Relaxed crystal structures

MoB2O6 (C2), relaxed in r2SCAN:
{"group": "C2", "cell": {"a": 14.595, "b": 4.33, "c": 3.686, "beta": 104.32}, "sites": [["Mo", "2a", 0, 0, 0], ["B", "4c", 0.2111, 0.0223, 0.3787], ["O", "2a", 0, 0.388, 0], ["O", "2b", 0, 0.9103, 0.5], ["O", "4c", 0.1324, 0.9131, 0.1297], ["O", "4c", 0.2196, 0.336, 0.4183]]}

MoB2O6 (Pmn21), relaxed in HSE06:
{"group": "Pmn2_1", "cell": {"a": 13.815, "b": 3.911, "c": 4.347}, "sites": [["Mo", "2a", 0, 0.6718, 0], ["B", "4b", 0.21, 0.9226, -0.0029], ["O", "2a", 0, 0.7047, 0.3825], ["O", "2a", 0, 0.2371, 0.938], ["O", "4b", 0.1297, 0.7595, 0.8903], ["O", "4b", 0.2194, 0.9561, 0.3084]]}

WB2O6 (Pmn21), relaxed in r2SCAN:
{"group": "Pmn2_1", "cell": {"a": 13.607, "b": 3.795, "c": 4.242}, "sites": [["W", "2a", 0, 0.6366, 0], ["B", "4b", 0.2118, 0.9031, 0.0265], ["O", "2a", 0, 0.6534, 0.4039], ["O", "2a", 0, 0.1731, 0.926], ["O", "4b", 0.136, 0.7026, 0.915], ["O", "4b", 0.2146, 0.9669, 0.3426]]}

MoB2O6 (Pnma), relaxed in r2SCAN:
{"group": "Pnma", "cell": {"a": 7.676, "b": 13.549, "c": 4.321}, "sites": [["Mo", "4c", 0.0659, 0.25, 0.3257], ["B", "8d", 0.2048, 0.0387, 0.3363], ["O", "4c", 0.0765, 0.25, 0.7158], ["O", "4c", 0.8432, 0.25, 0.2442], ["O", "8d", 0.1084, 0.1158, 0.2257], ["O", "8d", 0.2215, 0.0309, 0.6502]]}

CrB2O6 (Pnma), relaxed in r2SCAN:
{"group": "Pnma", "cell": {"a": 9.695, "b": 10.7, "c": 4.421}, "sites": [["Cr", "4c", 0.0216, 0.25, 0.2734], ["B", "8d", 0.2032, 0.0382, 0.2589], ["O", "4c", 0.0299, 0.25, 0.6249], ["O", "4c", 0.8649, 0.25, 0.1777], ["O", "8d", 0.1021, 0.1151, 0.1437], ["O", "8d", 0.211, 0.0236, 0.5654]]}

MoB2O6 (P2221), relaxed in r2SCAN:
{"group": "P222_1", "cell": {"a": 3.869, "b": 4.319, "c": 27.1}, "sites": [["Mo", "4e", 0.3751, 0.1093, 0.0663], ["B", "4e", 0.6549, 0.1156, 0.1711], ["B", "4e", 0.8364, 0.6159, 0.2099], ["O", "2a", 0.4542, 0, 0], ["O", "2c", 0, 0.4921, 0.25], ["O", "4e", 0.4052, 0.5001, 0.0655], ["O", "4e", 0.9303, 0.0427, 0.067], ["O", "4e", 0.4542, 0.0061, 0.1334], ["O", "4e", 0.6977, 0.4292, 0.1744], ["O", "4e", 0.8026, 0.9284, 0.2056]]}

MoB2O6 (P2/c), relaxed in r2SCAN:
{"group": "P2/c", "cell": {"a": 14.118, "b": 4.327, "c": 7.665, "beta": 104.76}, "sites": [["Mo", "4g", 0.1325, 0.0756, 0.27], ["B", "4g", 0.3426, 0.0795, 0.5044], ["B", "4g", 0.4206, 0.58, 0.6294], ["O", "2e", 0, 0.9763, 0.25], ["O", "2f", 0.5, 0.5436, 0.25], ["O", "4g", 0.1317, 0.4659, 0.2807], ["O", "4g", 0.1334, 0.9973, 0.0466], ["O", "4g", 0.2656, 0.9707, 0.3721], ["O", "4g", 0.3529, 0.3933, 0.52], ["O", "4g", 0.4093, 0.8923, 0.615]]}

MoB2O6 (P-1), relaxed in r2SCAN:
{"group": "P-1", "cell": {"a": 14.134, "b": 4.327, "c": 7.577, "alpha": 90.1, "beta": 104.85, "gamma": 90.07}, "sites": [["Mo", "2i", 0.1354, 0.0776, 0.2738], ["Mo", "2i", 0.8724, 0.0796, 0.2299], ["B", "2i", 0.3458, 0.0837, 0.5264], ["B", "2i", 0.663, 0.0839, 0.0167], ["B", "2i", 0.4262, 0.5846, 0.6457], ["B", "2i", 0.5857, 0.5843, 0.8882], ["O", "2i", 0.0005, 0.981, 0.216], ["O", "2i", 0.4953, 0.5388, 0.2296], ["O", "2i", 0.1341, 0.4678, 0.2842], ["O", "2i", 0.8729, 0.47, 0.2195], ["O", "2i", 0.1512, 0.9981, 0.056], ["O", "2i", 0.8863, 0.9997, 0.4615], ["O", "2i", 0.2636, 0.9721, 0.4066], ["O", "2i", 0.7366, 0.9787, 0.1591], ["O", "2i", 0.358, 0.3974, 0.5361], ["O", "2i", 0.6533, 0.3976, 0.999], ["O", "2i", 0.4165, 0.8968, 0.6286], ["O", "2i", 0.5996, 0.8962, 0.8983]]}
